Relaxed structures: In5As3S3

In In5As3S3, every As atom was replaced by Sb or Bi. Each began in the structure of In5As3S3, and the atoms and the lattice relaxed within its symmetry.

In5As3S3 (Pmm2), relaxed in r2SCAN (VASP):
{"group": "Pmm2", "cell": {"a": 4.191, "b": 12.536, "c": 5.993}, "sites": [["As", "1c", 0.5, 0, 0.2633], ["As", "2g", 0, 0.177, 0.7669], ["In", "1a", 0, 0, 0.0019], ["In", "2g", 0, 0.3465, 0.0285], ["In", "2h", 0.5, 0.175, 0.5072], ["S", "1b", 0, 0.5, 0.7891], ["S", "2h", 0.5, 0.3415, 0.2751]]}

In5Sb3S3 (Pmm2), relaxed in PBEsol (VASP):
{"group": "Pmm2", "cell": {"a": 4.358, "b": 13.049, "c": 6.322}, "sites": [["In", "1a", 0, 0, 0.9839], ["In", "2g", 0, 0.3505, 0.0477], ["In", "2h", 0.5, 0.1842, 0.4905], ["S", "1b", 0, 0.5, 0.8272], ["S", "2h", 0.5, 0.3432, 0.2701], ["Sb", "1c", 0.5, 0, 0.2578], ["Sb", "2g", 0, 0.1847, 0.7622]]}

In5Bi3S3 (Pmm2), relaxed in PBEsol (VASP):
{"group": "Pmm2", "cell": {"a": 4.429, "b": 13.315, "c": 6.489}, "sites": [["Bi", "1c", 0.5, 0, 0.2586], ["Bi", "2g", 0, 0.1875, 0.7618], ["In", "1a", 0, 0, 0.9783], ["In", "2g", 0, 0.3523, 0.0541], ["In", "2h", 0.5, 0.1883, 0.4846], ["S", "1b", 0, 0.5, 0.8421], ["S", "2h", 0.5, 0.3423, 0.265]]}

In5Sb3S3 (Pmm2), held on the lattice of In5As3S3, relaxed in r2SCAN (VASP):
{"group": "Pmm2", "cell": {"a": 4.191, "b": 12.536, "c": 5.993}, "sites": [["In", "1a", 0, 0, 0.9814], ["In", "2g", 0, 0.3619, 0.0477], ["In", "2h", 0.5, 0.1948, 0.4856], ["S", "1b", 0, 0.5, 0.7735], ["S", "2h", 0.5, 0.3671, 0.2888], ["Sb", "1c", 0.5, 0, 0.2697], ["Sb", "2g", 0, 0.1898, 0.7706]]}

In5Sb3S3 (Pmm2), held on the lattice of In5As3S3, relaxed in PBEsol (VASP):
{"group": "Pmm2", "cell": {"a": 4.169, "b": 12.475, "c": 5.964}, "sites": [["In", "1a", 0, 0, 0.9802], ["In", "2g", 0, 0.3629, 0.0485], ["In", "2h", 0.5, 0.1964, 0.4833], ["S", "1b", 0, 0.5, 0.7693], ["S", "2h", 0.5, 0.3711, 0.2924], ["Sb", "1c", 0.5, 0, 0.2707], ["Sb", "2g", 0, 0.1904, 0.7706]]}
